Relaxed point defects in SnHfO4 (P2/m)

Each is one defect in a periodic cell, named by the atoms that it adds and removes. Nearby atoms may have rearranged, and its site needn't be the most stable one. Unless it was free, the lattice is the bulk crystal's, which may come from another functional.

O in place of one Sn atom (Hf30O121Sn29, charge -1, atomic moments summing to 0.9 μB), loosely relaxed in r2SCAN:
180
Lattice="0.0164 0 -9.6037 0 -9.6301 0 -23.9957 0 -0.001" pbc="T T T"
Sn 0.012 -3.223 -9.586
Sn -19.182 -3.145 -9.602
Sn 0.005 -0.004 -9.6
O -20.346 -8.139 -8.963
O -15.306 -8.007 -8.672
O -10.477 -8.026 -8.656
O -5.674 -8.031 -8.67
O -0.925 -8.031 -8.675
O -20.153 -4.84 -8.713
O -15.316 -4.818 -8.674
O -10.473 -4.816 -8.654
O -5.672 -4.819 -8.669
O -0.931 -4.834 -8.676
O -15.316 -1.613 -8.673
O -10.477 -1.606 -8.656
O -5.673 -1.611 -8.669
O -0.928 -1.612 -8.684
O -20.234 -1.754 -8.592
O -12.899 -9.629 -8.156
O -12.887 -6.418 -8.159
O -12.892 -3.209 -8.158
O -17.703 -9.617 -8.075
O -22.527 -6.471 -8.13
O -17.792 -6.416 -8.124
O -8.062 -6.423 -8.14
O -3.305 -6.431 -8.125
O -22.596 -3.257 -8.069
O -17.743 -3.236 -8.134
O -8.063 -3.213 -8.14
O -3.299 -3.216 -8.125
O -22.584 -0.026 -8.091
O -8.063 -0.003 -8.139
O -3.299 -0.009 -8.127
Hf -16.853 -8.074 -7.262
Hf -16.883 -1.553 -7.271
Hf -11.994 -8.026 -7.201
Hf -7.158 -8.029 -7.198
Sn -2.377 -8.037 -7.201
Sn -21.572 -4.85 -7.219
Hf -16.79 -4.81 -7.191
Hf -11.99 -4.812 -7.2
Hf -7.159 -4.818 -7.198
Sn -2.378 -4.824 -7.204
Sn -21.613 -1.641 -7.174
Hf -11.996 -1.603 -7.202
Hf -7.158 -1.608 -7.198
Sn -2.37 -1.61 -7.2
Sn -21.678 -8.077 -7.15
O -20.642 -6.493 -6.338
O -15.88 -6.413 -6.267
O -11.031 -6.42 -6.262
O -6.207 -6.423 -6.263
O -1.445 -6.434 -6.277
O -15.887 -3.214 -6.262
O -11.028 -3.207 -6.265
O -6.207 -3.214 -6.263
O -1.432 -3.218 -6.283
O -20.704 -0.001 -6.253
O -15.863 -0.004 -6.252
O -11.028 0 -6.267
O -6.206 -0.003 -6.263
O -1.432 -0.007 -6.266
O -20.719 -3.253 -6.211
O -13.441 -8.026 -5.753
O -18.323 -4.819 -5.767
O -13.445 -4.809 -5.76
O -23.072 -8.042 -5.664
O -18.307 -8.029 -5.737
O -8.624 -8.026 -5.74
O -3.81 -8.033 -5.724
O -23.052 -4.852 -5.732
O -8.624 -4.816 -5.74
O -3.808 -4.82 -5.725
O -23.051 -1.601 -5.689
O -18.339 -1.61 -5.745
O -13.44 -1.6 -5.749
O -8.623 -1.606 -5.738
O -3.806 -1.612 -5.725
Sn -19.208 -9.627 -4.796
Sn -19.194 -6.423 -4.805
Hf -14.413 -6.426 -4.829
Hf -9.575 -6.422 -4.804
Sn -4.757 -6.425 -4.806
Sn -0.025 -6.417 -4.793
Sn -23.979 -3.229 -4.818
Sn -19.207 -3.218 -4.79
Hf -14.43 -3.19 -4.818
Hf -9.576 -3.21 -4.803
Sn -4.756 -3.216 -4.805
Hf -14.439 -0.003 -4.794
Hf -9.578 -0.001 -4.803
Sn -4.756 -0.007 -4.805
Sn -0.002 -0.019 -4.76
O -20.174 -8.02 -3.852
O -15.297 -8.011 -3.863
O -10.481 -8.026 -3.853
O -5.678 -8.031 -3.866
O -20.175 -4.831 -3.881
O -15.288 -4.815 -3.87
O -10.479 -4.816 -3.853
O -5.679 -4.82 -3.867
O -0.943 -4.812 -3.883
O -15.302 -1.606 -3.861
O -10.483 -1.606 -3.853
O -5.68 -1.61 -3.867
O -0.913 -1.621 -3.856
O -0.916 -8.039 -3.846
O -20.157 -1.587 -3.817
O -17.742 -9.614 -3.37
O -12.892 -9.628 -3.352
O -17.705 -6.388 -3.409
O -12.893 -6.418 -3.357
O -17.703 -3.229 -3.418
O -12.895 -3.21 -3.355
O -22.58 -6.384 -3.325
O -8.07 -6.423 -3.34
O -3.302 -6.427 -3.331
O -22.56 -3.216 -3.326
O -8.07 -3.213 -3.339
O -3.309 -3.214 -3.322
O -8.071 -0.003 -3.339
O -3.302 -0.008 -3.327
O -22.487 0 -3.245
Hf -16.837 -8.02 -2.383
Hf -12 -8.025 -2.407
Hf -7.167 -8.028 -2.395
Sn -2.389 -8.032 -2.393
Sn -21.638 -7.941 -2.415
Sn -21.61 -4.798 -2.397
Hf -16.785 -4.8 -2.433
Hf -11.999 -4.813 -2.411
Hf -7.166 -4.818 -2.395
Sn -2.383 -4.818 -2.397
Sn -21.613 -1.648 -2.379
Hf -12.004 -1.604 -2.406
Hf -7.167 -1.608 -2.395
Sn -2.382 -1.614 -2.394
Hf -16.881 -1.594 -2.348
O -15.869 -9.62 -1.479
O -20.708 -6.386 -1.47
O -15.832 -6.393 -1.503
O -11.04 -6.42 -1.46
O -6.216 -6.423 -1.461
O -1.452 -6.424 -1.479
O -20.713 -3.213 -1.46
O -15.828 -3.216 -1.508
O -11.039 -3.208 -1.462
O -6.216 -3.213 -1.461
O -1.444 -3.215 -1.469
O -11.037 0.001 -1.462
O -6.216 -0.003 -1.462
O -1.446 -0.008 -1.476
O -20.746 -9.504 -1.266
O -18.231 -7.814 -1.035
O -18.275 -4.759 -0.978
O -18.263 -1.765 -1.037
O -23.09 -8.022 -0.936
O -13.453 -8.03 -0.943
O -8.632 -8.026 -0.938
O -3.821 -8.032 -0.921
O -23.077 -4.818 -0.919
O -13.439 -4.81 -0.936
O -8.633 -4.816 -0.939
O -3.82 -4.821 -0.923
O -23.052 -1.606 -0.907
O -13.453 -1.597 -0.938
O -8.632 -1.606 -0.937
O -3.82 -1.61 -0.923
Sn -19.138 -6.366 -0.078
Hf -14.434 -9.629 -0.005
O -19.936 -9.299 -0.049
Hf -14.405 -6.417 -0.018
Hf -9.588 -6.421 -0.002
Sn -4.768 -6.425 -0.002
Sn -0.011 -6.424 0.001
Hf -14.417 -3.206 -0.014
Hf -9.588 -3.211 -0.001
Sn -4.765 -3.215 -0.002
Hf -9.588 -0.001 -0.001
Sn -4.768 -0.007 -0.002

O in place of one Sn atom (Hf30O121Sn29, charge -3, atomic moments summing to 0.9 μB), loosely relaxed in r2SCAN:
180
Lattice="0.0164 0 -9.6037 0 -9.6301 0 -23.9957 0 -0.001" pbc="T T T"
Sn -23.955 -9.613 -9.593
Sn -19.222 -6.466 -9.578
Hf -9.583 -6.423 -9.597
Sn -0.004 -6.4 -9.578
Sn -23.971 -3.202 -9.59
Sn -19.236 -3.158 -9.556
Hf -9.584 -3.212 -9.597
Hf -14.445 -0.007 -9.601
Hf -9.583 -0.002 -9.599
O -15.278 -8.011 -8.654
O -5.683 -8.024 -8.677
O -0.96 -8.021 -8.683
O -20.159 -4.83 -8.658
O -15.274 -4.822 -8.662
O -5.682 -4.814 -8.676
O -0.979 -4.801 -8.694
O -15.274 -1.638 -8.658
O -5.685 -1.602 -8.678
O -0.949 -1.593 -8.702
O -10.472 -8.029 -8.649
O -20.157 -7.896 -8.554
O -10.468 -4.818 -8.647
O -20.195 -1.737 -8.596
O -10.471 -1.606 -8.649
O -12.873 -6.424 -8.16
O -12.869 -3.217 -8.161
O -12.89 -0.005 -8.153
O -22.607 -9.624 -8.061
O -3.325 -9.629 -8.117
O -22.615 -6.412 -8.075
O -17.706 -6.399 -8.141
O -8.061 -6.421 -8.135
O -3.326 -6.42 -8.119
O -17.709 -3.258 -8.127
O -22.625 -3.236 -8.064
O -8.062 -3.21 -8.135
O -3.326 -3.2 -8.119
O -17.604 -0.008 -8.143
O -8.063 0 -8.134
Hf -16.89 -8.078 -7.269
Hf -16.886 -1.573 -7.277
Sn -21.577 -8.03 -7.201
Hf -12.017 -8.029 -7.193
Hf -7.157 -8.026 -7.198
Sn -2.373 -8.029 -7.2
Sn -21.589 -4.824 -7.205
Hf -16.786 -4.825 -7.194
Hf -12.013 -4.82 -7.19
Hf -7.159 -4.815 -7.199
Sn -2.384 -4.81 -7.205
Sn -21.557 -1.617 -7.217
Hf -12.016 -1.609 -7.193
Hf -7.159 -1.604 -7.198
Sn -2.365 -1.595 -7.206
O -1.451 -9.628 -6.259
O -15.86 -6.431 -6.253
O -11.02 -6.425 -6.264
O -6.208 -6.419 -6.261
O -1.472 -6.419 -6.272
O -15.858 -3.22 -6.253
O -11.021 -3.213 -6.263
O -6.208 -3.209 -6.263
O -1.468 -3.203 -6.274
O -11.021 -0.004 -6.266
O -6.206 0 -6.263
O -20.748 -6.411 -6.176
O -20.747 -3.253 -6.183
O -20.75 -0.002 -6.18
O -15.863 -0.009 -6.237
O -18.312 -4.835 -5.775
O -18.319 -1.613 -5.76
O -23.071 -8.025 -5.712
O -18.332 -8.041 -5.747
O -13.429 -8.029 -5.739
O -8.616 -8.028 -5.735
O -3.823 -8.024 -5.729
O -23.105 -4.819 -5.746
O -13.433 -4.823 -5.741
O -8.616 -4.817 -5.737
O -3.824 -4.812 -5.729
O -23.063 -1.604 -5.721
O -13.43 -1.614 -5.741
O -8.617 -1.606 -5.735
O -3.819 -1.602 -5.729
Sn -19.211 -6.427 -4.794
Hf -14.457 -6.434 -4.794
Hf -9.583 -6.424 -4.806
Sn -4.756 -6.419 -4.801
Sn -0.002 -6.415 -4.82
Sn -19.202 -3.234 -4.816
Hf -14.451 -3.215 -4.799
Hf -9.584 -3.211 -4.806
Sn -4.756 -3.207 -4.803
Sn 0.01 -3.212 -4.826
Sn -23.947 -0.002 -4.791
Sn -19.231 -0.02 -4.784
Hf -14.454 -0.006 -4.798
Hf -9.588 -0.002 -4.804
Sn -4.752 0.001 -4.802
O -10.475 -8.027 -3.852
O -5.69 -8.026 -3.868
O -0.919 -8.03 -3.867
O -10.468 -4.818 -3.851
O -5.687 -4.813 -3.866
O -0.958 -4.81 -3.892
O -20.171 -1.655 -3.892
O -10.474 -1.608 -3.852
O -5.689 -1.603 -3.868
O -0.917 -1.598 -3.87
O -20.148 -8.029 -3.81
O -15.278 -8.032 -3.843
O -20.133 -4.827 -3.839
O -15.29 -4.824 -3.846
O -15.267 -1.616 -3.842
O -17.682 -6.401 -3.433
O -17.681 -3.248 -3.436
O -12.875 -3.218 -3.351
O -17.73 -0.021 -3.386
O -12.872 -0.004 -3.355
O -22.492 -9.629 -3.252
O -3.312 -9.626 -3.32
O -22.577 -6.386 -3.344
O -12.878 -6.423 -3.35
O -8.071 -6.42 -3.337
O -3.314 -6.421 -3.326
O -22.581 -3.238 -3.334
O -8.072 -3.211 -3.337
O -3.315 -3.2 -3.323
O -8.075 0 -3.335
Hf -16.897 -8.037 -2.353
Hf -12.014 -8.031 -2.404
Hf -7.174 -8.025 -2.393
Sn -2.363 -8.022 -2.394
Sn -21.634 -7.937 -2.403
Sn -21.608 -4.813 -2.395
Hf -16.867 -4.824 -2.372
Hf -12.002 -4.82 -2.408
Hf -7.174 -4.815 -2.393
Sn -2.374 -4.806 -2.402
Sn -21.606 -1.689 -2.411
Hf -16.868 -1.62 -2.358
Hf -12.014 -1.608 -2.406
Hf -7.175 -1.605 -2.393
Sn -2.365 -1.598 -2.398
O -20.186 -0.398 -1.619
O -15.817 -6.404 -1.504
O -11.023 -6.428 -1.462
O -6.219 -6.419 -1.463
O -1.485 -6.406 -1.459
O -20.739 -3.258 -1.452
O -15.79 -3.258 -1.519
O -11.025 -3.21 -1.461
O -6.221 -3.209 -1.463
O -1.458 -3.2 -1.47
O -15.869 -0.004 -1.465
O -11.024 -0.004 -1.463
O -6.22 0 -1.465
O -1.458 0.001 -1.462
O -20.752 -6.375 -1.445
O -23.183 -7.979 -0.979
O -18.237 -7.787 -1.045
O -18.156 -1.9 -1.009
O -20.973 -9.162 -0.85
O -13.44 -8.044 -0.937
O -8.626 -8.026 -0.928
O -3.83 -8.024 -0.933
O -23.122 -4.808 -0.939
O -18.319 -4.818 -0.933
O -13.407 -4.826 -0.927
O -8.628 -4.817 -0.93
O -3.834 -4.808 -0.936
O -23.07 -1.593 -0.934
O -13.439 -1.598 -0.939
O -8.627 -1.607 -0.929
O -3.83 -1.602 -0.933
Sn -4.765 -9.628 -0.009
Hf -14.423 -6.429 -0.025
Sn -4.763 -6.418 -0.009
Hf -14.415 -3.22 -0.028
Sn -4.766 -3.207 -0.008

Hf in place of one O atom (Hf31O119Sn30, charge +2), loosely relaxed in r2SCAN:
180
Lattice="0.0164 0 -9.6037 0 -9.6301 0 -23.9957 0 -0.001" pbc="T T T"
Sn -19.138 -6.402 -9.559
Hf -14.333 -6.418 -9.583
Hf -9.57 -6.419 -9.602
Sn -19.22 -3.213 -9.55
Hf -14.334 -3.211 -9.584
Sn -19.136 -0.022 -9.558
Hf -14.333 -0.003 -9.583
Hf -9.57 -0.001 -9.602
O -20.205 -8.026 -8.8
O -5.704 -8.025 -8.663
O -5.714 -4.81 -8.674
O -0.976 -4.764 -8.735
O -0.976 -1.655 -8.734
O -5.714 -1.611 -8.674
O -15.287 -8.026 -8.636
O -10.498 -8.025 -8.649
O -0.871 -8.024 -8.648
O -15.289 -4.818 -8.647
O -10.499 -4.814 -8.65
O -15.289 -1.604 -8.648
O -10.498 -1.605 -8.65
O -20.078 -4.835 -8.548
O -20.077 -1.59 -8.548
O -22.536 -6.156 -8.397
O -22.536 -0.262 -8.394
O -3.313 -6.411 -8.196
O -22.511 -3.215 -8.166
O -3.317 -0.008 -8.199
O -17.721 -9.611 -8.104
O -17.721 -6.443 -8.105
O -12.894 -6.42 -8.129
O -8.092 -6.419 -8.143
O -17.71 -3.212 -8.143
O -12.897 -3.21 -8.126
O -8.096 -3.21 -8.14
O -3.355 -3.211 -8.146
O -12.894 0 -8.129
O -8.093 -0.001 -8.143
Sn -21.987 -8.022 -7.813
Sn -2.462 -8.025 -7.265
Hf -16.727 -8.026 -7.185
Hf -11.96 -8.025 -7.184
Hf -7.191 -8.025 -7.204
Sn -21.61 -4.807 -7.163
Hf -16.753 -4.804 -7.22
Hf -11.96 -4.814 -7.184
Hf -7.187 -4.812 -7.201
Sn -2.425 -4.798 -7.243
Sn -21.612 -1.622 -7.17
Hf -16.751 -1.62 -7.22
Hf -11.96 -1.605 -7.184
Hf -7.187 -1.607 -7.201
Sn -2.428 -1.622 -7.246
O -1.501 -9.625 -6.361
O -1.493 -6.427 -6.354
O -6.246 -9.628 -6.275
O -6.246 -6.42 -6.275
O -15.863 -3.212 -6.261
O -6.241 -3.21 -6.276
O -1.463 -3.209 -6.298
O -11.054 -9.629 -6.239
O -15.89 -6.408 -6.227
O -11.054 -6.42 -6.239
O -20.712 -3.213 -6.194
O -11.053 -3.21 -6.241
O -15.89 -0.015 -6.227
O -20.735 -6.414 -5.983
O -20.731 -0.018 -5.983
O -3.847 -8.024 -5.751
O -3.84 -4.818 -5.755
O -3.842 -1.601 -5.756
O -18.257 -8.027 -5.704
O -13.478 -8.025 -5.747
O -8.655 -8.024 -5.742
O -23.107 -4.86 -5.734
O -18.249 -4.774 -5.738
O -13.466 -4.816 -5.737
O -8.655 -4.814 -5.741
O -18.249 -1.65 -5.739
O -23.104 -1.565 -5.742
O -13.466 -1.605 -5.737
O -8.654 -1.604 -5.741
Hf -21.668 -8.039 -5.114
Sn -0.191 -9.594 -4.812
Sn -19.026 -6.363 -4.757
Hf -14.371 -6.417 -4.782
Hf -9.573 -6.419 -4.794
Sn -4.805 -6.413 -4.83
Sn -0.198 -6.437 -4.793
Sn -19.191 -3.213 -4.76
Hf -14.379 -3.21 -4.786
Hf -9.574 -3.209 -4.794
Sn -4.79 -3.21 -4.832
Sn -0.007 -3.206 -4.834
Sn -19.018 -0.062 -4.755
Hf -14.371 -0.004 -4.782
Hf -9.573 0 -4.794
Sn -4.806 -0.005 -4.831
O -5.699 -8.024 -3.871
O -5.72 -4.807 -3.889
O -0.931 -4.808 -3.855
O -5.721 -1.612 -3.889
O -0.927 -1.594 -3.864
O -20.074 -8.027 -3.804
O -15.307 -8.026 -3.828
O -10.504 -8.025 -3.848
O -1.096 -8.017 -3.819
O -20.059 -4.817 -3.791
O -15.316 -4.814 -3.832
O -10.503 -4.816 -3.848
O -20.053 -1.606 -3.79
O -15.316 -1.608 -3.831
O -10.503 -1.604 -3.849
O -22.37 -6.614 -3.463
O -22.351 -9.442 -3.445
O -3.365 -6.382 -3.356
O -22.47 -3.207 -3.426
O -3.332 -3.206 -3.369
O -3.365 -0.03 -3.358
O -17.676 -9.625 -3.282
O -8.095 -9.629 -3.342
O -17.679 -6.429 -3.285
O -12.912 -6.42 -3.336
O -8.095 -6.42 -3.343
O -17.71 -3.212 -3.317
O -12.914 -3.21 -3.337
O -8.103 -3.21 -3.337
O -12.912 0 -3.336
Hf -11.971 -8.025 -2.397
Hf -7.19 -8.024 -2.404
Sn -2.555 -8.022 -2.411
Sn -21.59 -4.807 -2.438
Hf -16.763 -4.799 -2.358
Hf -11.973 -4.814 -2.399
Hf -7.186 -4.812 -2.407
Sn -2.448 -4.794 -2.407
Sn -21.585 -1.611 -2.434
Hf -16.761 -1.625 -2.356
Hf -11.973 -1.606 -2.399
Hf -7.186 -1.607 -2.407
Sn -2.443 -1.616 -2.412
Hf -16.718 -8.025 -2.332
Sn -21.502 -8.027 -2.094
O -1.529 -9.605 -1.519
O -6.257 -6.418 -1.468
O -1.53 -6.437 -1.519
O -6.252 -3.209 -1.47
O -1.493 -3.205 -1.504
O -6.258 0 -1.469
O -15.876 -6.406 -1.405
O -11.066 -6.42 -1.446
O -20.657 -6.347 -1.41
O -20.734 -3.211 -1.405
O -15.864 -3.212 -1.422
O -11.063 -3.21 -1.449
O -20.651 -0.074 -1.401
O -15.876 -0.015 -1.405
O -11.066 0.001 -1.446
O -23.174 -4.823 -1.125
O -23.172 -1.597 -1.122
O -18.285 -8.026 -0.925
O -13.472 -8.025 -0.945
O -8.663 -8.024 -0.944
O -3.902 -8.024 -0.923
O -18.288 -4.797 -0.905
O -13.457 -4.814 -0.935
O -8.663 -4.815 -0.945
O -3.872 -4.813 -0.937
O -18.287 -1.628 -0.903
O -13.457 -1.606 -0.935
O -8.663 -1.604 -0.945
O -3.87 -1.605 -0.941
O -23.036 -8.024 -0.779
Sn -0.141 -6.357 -0.072
Sn -23.982 -3.209 -0.066
Sn -0.141 -0.063 -0.071
Sn -4.832 -6.41 -0.008
Hf -9.585 -3.21 0
Sn -4.812 -3.21 -0.017
Sn -4.833 -0.011 -0.011

Hf in place of one O atom (Hf31O119Sn30, charge +4), relaxed in r2SCAN:
180
Lattice="0.0164 0 -9.6037 0 -9.6301 0 -23.9957 0 -0.001" pbc="T T T"
Hf -9.559 -6.416 -9.593
Hf -9.552 -3.21 -9.601
Sn -4.77 -3.212 -9.596
Sn -0.009 -3.211 -9.579
Hf -9.56 -0.004 -9.593
Sn -19.268 -3.212 -9.547
Hf -14.424 -3.21 -9.541
O -20.277 -8.027 -8.979
O -15.341 -8.025 -8.695
O -0.897 -8.027 -8.671
O -20.2 -4.886 -8.699
O -15.425 -4.855 -8.665
O -10.502 -4.811 -8.652
O -5.697 -4.812 -8.665
O -0.942 -4.832 -8.72
O -15.425 -1.566 -8.665
O -10.502 -1.61 -8.652
O -5.697 -1.611 -8.666
O -0.939 -1.59 -8.717
O -20.2 -1.538 -8.699
O -10.501 -8.025 -8.65
O -5.66 -8.026 -8.635
O -22.694 -9.604 -8.058
O -8.077 -9.628 -8.137
O -22.698 -6.448 -8.056
O -12.927 -6.418 -8.141
O -8.077 -6.422 -8.137
O -3.324 -6.389 -8.141
O -22.548 -3.213 -8.098
O -17.852 -3.211 -8.066
O -12.957 -3.21 -8.115
O -8.087 -3.21 -8.128
O -3.294 -3.211 -8.122
O -12.927 -0.003 -8.141
O -3.323 -0.034 -8.142
O -18.015 -9.446 -7.971
O -18.011 -6.604 -7.973
Hf -23.486 -8.027 -7.187
Hf -16.566 -8.025 -7.177
Hf -11.963 -8.025 -7.206
Hf -7.176 -8.025 -7.185
Sn -2.622 -8.026 -7.23
Sn -21.603 -4.847 -7.188
Hf -16.859 -4.803 -7.178
Hf -11.963 -4.813 -7.201
Hf -7.173 -4.813 -7.191
Sn -2.358 -4.815 -7.225
Sn -21.604 -1.579 -7.188
Hf -16.858 -1.62 -7.175
Hf -11.963 -1.608 -7.201
Hf -7.173 -1.607 -7.192
Sn -2.359 -1.607 -7.225
Sn -19.679 -8.032 -7.139
O -1.232 -9.446 -6.46
O -1.233 -6.605 -6.461
O -15.905 -6.385 -6.262
O -6.22 -6.417 -6.261
O -20.645 -3.212 -6.305
O -15.952 -3.211 -6.28
O -6.187 -3.209 -6.287
O -1.375 -3.211 -6.336
O -15.905 -0.036 -6.262
O -6.221 -0.002 -6.261
O -20.604 -9.582 -6.233
O -11.079 -9.628 -6.239
O -20.602 -6.476 -6.236
O -11.079 -6.422 -6.24
O -11.069 -3.21 -6.247
O -13.519 -8.025 -5.789
O -13.487 -4.811 -5.756
O -13.487 -1.609 -5.756
O -8.656 -8.025 -5.739
O -3.832 -8.026 -5.659
O -23.014 -4.858 -5.68
O -3.74 -4.854 -5.712
O -18.295 -4.849 -5.668
O -8.656 -4.811 -5.739
O -23.018 -1.563 -5.684
O -18.295 -1.573 -5.667
O -8.656 -1.608 -5.739
O -3.74 -1.567 -5.711
O -18.316 -8.026 -5.645
Hf -14.344 -6.409 -4.788
Hf -9.577 -6.416 -4.796
Sn -4.815 -6.406 -4.78
Sn -23.975 -3.211 -4.825
Sn -19.208 -3.212 -4.804
Hf -14.373 -3.21 -4.803
Hf -9.581 -3.21 -4.79
Sn -4.739 -3.211 -4.846
Hf -14.344 -0.011 -4.788
Hf -9.577 -0.004 -4.796
Sn -4.816 -0.016 -4.78
Sn -0.032 -9.616 -4.648
Sn -19.234 -6.357 -4.593
Sn -0.033 -6.434 -4.648
Sn -19.234 -0.065 -4.59
O -15.351 -8.026 -3.908
O -5.711 -8.025 -3.858
O -20.214 -4.76 -3.857
O -15.343 -4.816 -3.877
O -5.699 -4.785 -3.889
O -0.972 -4.809 -3.906
O -20.214 -1.664 -3.856
O -15.344 -1.605 -3.877
O -5.699 -1.637 -3.889
O -0.972 -1.611 -3.907
O -20.183 -8.026 -3.833
O -10.506 -8.025 -3.84
O -1.032 -8.025 -3.79
O -10.523 -4.817 -3.847
O -10.523 -1.603 -3.847
O -12.933 -9.626 -3.328
O -17.76 -6.423 -3.251
O -12.933 -6.425 -3.328
O -8.093 -6.41 -3.345
O -3.366 -6.399 -3.314
O -22.584 -3.21 -3.303
O -17.765 -3.211 -3.322
O -12.941 -3.21 -3.343
O -8.105 -3.21 -3.329
O -3.326 -3.21 -3.343
O -8.093 -0.01 -3.345
O -3.367 -0.021 -3.315
O -22.561 -9.624 -3.233
O -22.561 -6.428 -3.235
O -17.761 0 -3.248
Hf -16.702 -8.026 -2.385
Hf -11.954 -8.025 -2.382
Hf -7.208 -8.025 -2.407
Sn -2.517 -8.025 -2.396
Sn -21.626 -4.785 -2.388
Hf -16.761 -4.794 -2.401
Hf -11.978 -4.807 -2.388
Hf -7.175 -4.806 -2.401
Sn -2.437 -4.797 -2.405
Sn -21.627 -1.636 -2.387
Hf -16.759 -1.628 -2.401
Hf -11.978 -1.614 -2.388
Hf -7.175 -1.614 -2.401
Sn -2.437 -1.621 -2.405
Sn -21.604 -8.026 -2.348
O -6.247 -9.623 -1.472
O -20.637 -6.394 -1.548
O -15.865 -6.407 -1.464
O -6.246 -6.426 -1.472
O -1.487 -6.421 -1.523
O -20.681 -3.211 -1.45
O -15.878 -3.211 -1.458
O -6.235 -3.21 -1.458
O -1.439 -3.209 -1.496
O -20.635 -0.028 -1.55
O -15.865 -0.015 -1.464
O -1.487 0.001 -1.522
O -11.086 -6.412 -1.43
O -11.068 -3.21 -1.449
O -11.086 -0.008 -1.43
O -23.072 -8.026 -0.899
O -18.221 -8.026 -0.947
O -13.49 -8.025 -0.949
O -8.676 -8.025 -0.946
O -3.835 -8.026 -0.865
O -23.036 -4.786 -0.908
O -18.241 -4.767 -0.874
O -13.496 -4.779 -0.92
O -8.656 -4.817 -0.94
O -3.836 -4.814 -0.909
O -18.241 -1.656 -0.875
O -23.036 -1.636 -0.907
O -13.497 -1.64 -0.92
O -8.656 -1.602 -0.94
O -3.836 -1.607 -0.909
Sn -19.173 -6.392 -0.146
Sn -0.04 -6.361 -0.149
Sn -0.04 -0.061 -0.149
Sn -19.172 -0.032 -0.148
Hf -14.348 -6.395 -0.02
Sn -4.829 -6.407 -0.014
Hf -14.348 -0.025 -0.02
Sn -4.83 -0.016 -0.015
